Relaxed surfaces of Bi2O2Sr5 (Ima2)

Miller indices refer to the conventional cell with roughly a = 19.8 Å, b = 7.4 Å, c = 7.2 Å. A slab's termination, or an adsorbate's site, needn't be the most stable one. Unless it was free, the lattice is the bulk crystal's, which may come from another functional.

A (100) slab (4 Bi, 4 O and 10 Sr atoms), relaxed in r2SCAN with the first 10 atoms held:
18
Lattice="7.1438 0 0 0 7.2176 0 0 0 23.7391" pbc="T T F"
Sr 0.063 0.206 9.97
Sr 3.635 3.403 9.97
Bi 3.522 0.016 10.61
Bi 7.094 3.593 10.61
Sr 1.771 5.404 12.933
Sr 5.343 5.422 12.933
O 7.133 0 13.005
O 3.562 3.609 13.005
Sr 1.771 1.813 13.076
Sr 5.343 1.796 13.076
Sr 0.935 4.551 7.666
Sr 4.507 6.275 7.666
O 3.228 4.379 7.874
O 6.8 6.447 7.874
Bi 7.13 3.621 15.454
Bi 3.558 7.206 15.454
Sr 3.564 3.67 15.73
Sr 7.136 7.156 15.73

A (310) slab (12 Bi, 12 O and 30 Sr atoms), relaxed in r2SCAN with the first 25 atoms held:
54
Lattice="7.1438 0 0 3.5719 15.1579 0 0 0 30.5425" pbc="T T F"
Sr 7.207 2.271 12.036
Bi 3.522 1.687 12.361
Sr 5.343 13.913 12.739
Sr 8.915 13.926 12.752
O 3.342 6.666 13.165
Bi 3.522 10.916 13.255
Sr 8.137 7.028 13.519
Sr 7.207 10.603 13.845
O 7.133 0 14.06
Sr 3.635 4.554 14.274
Sr 4.565 8.13 14.6
Bi 7.094 4.242 14.864
O 6.914 8.492 14.955
Sr 1.771 1.245 15.38
Sr 5.343 1.232 15.368
Bi 7.094 13.471 15.758
Sr 3.635 12.887 16.083
O 3.562 2.578 16.585
Sr 7.207 7.426 17.088
Bi 3.522 6.843 17.413
Sr 1.771 3.91 17.791
Sr 5.343 3.923 17.803
O 3.342 11.821 18.216
Bi 7.094 0.913 18.307
Sr 8.137 12.183 18.571
Sr 2.342 8.702 7.861
Bi 3.305 5.661 8.116
Sr 1.015 1.89 8.264
O 3.159 1.321 8.485
Sr 7.165 5.474 9.155
Sr 4.452 2.941 9.444
O 3.423 9.774 9.485
Sr 7.119 14.547 9.552
Bi 3.508 14.166 9.695
O 6.882 3.253 9.823
Sr 5.224 11.126 10.262
Sr 8.94 11.227 10.483
Bi 7.147 8.431 10.659
Sr 3.698 7.7 10.978
O 7.091 12.626 11.432
Sr 3.607 0.611 18.979
O 7.117 4.938 19.384
Sr 3.728 9.718 19.397
Sr 4.467 13.296 19.708
O 6.855 13.624 20.002
Bi 7.189 9.319 20.148
Sr 1.837 6.404 20.318
Sr 5.277 6.508 20.561
Sr 7.114 3.007 20.879
Bi 3.551 3.472 20.915
O 3.479 7.876 21.176
Sr 7.117 12.536 22.055
Bi 3.413 12.206 22.562
Sr 2.476 9.168 22.725
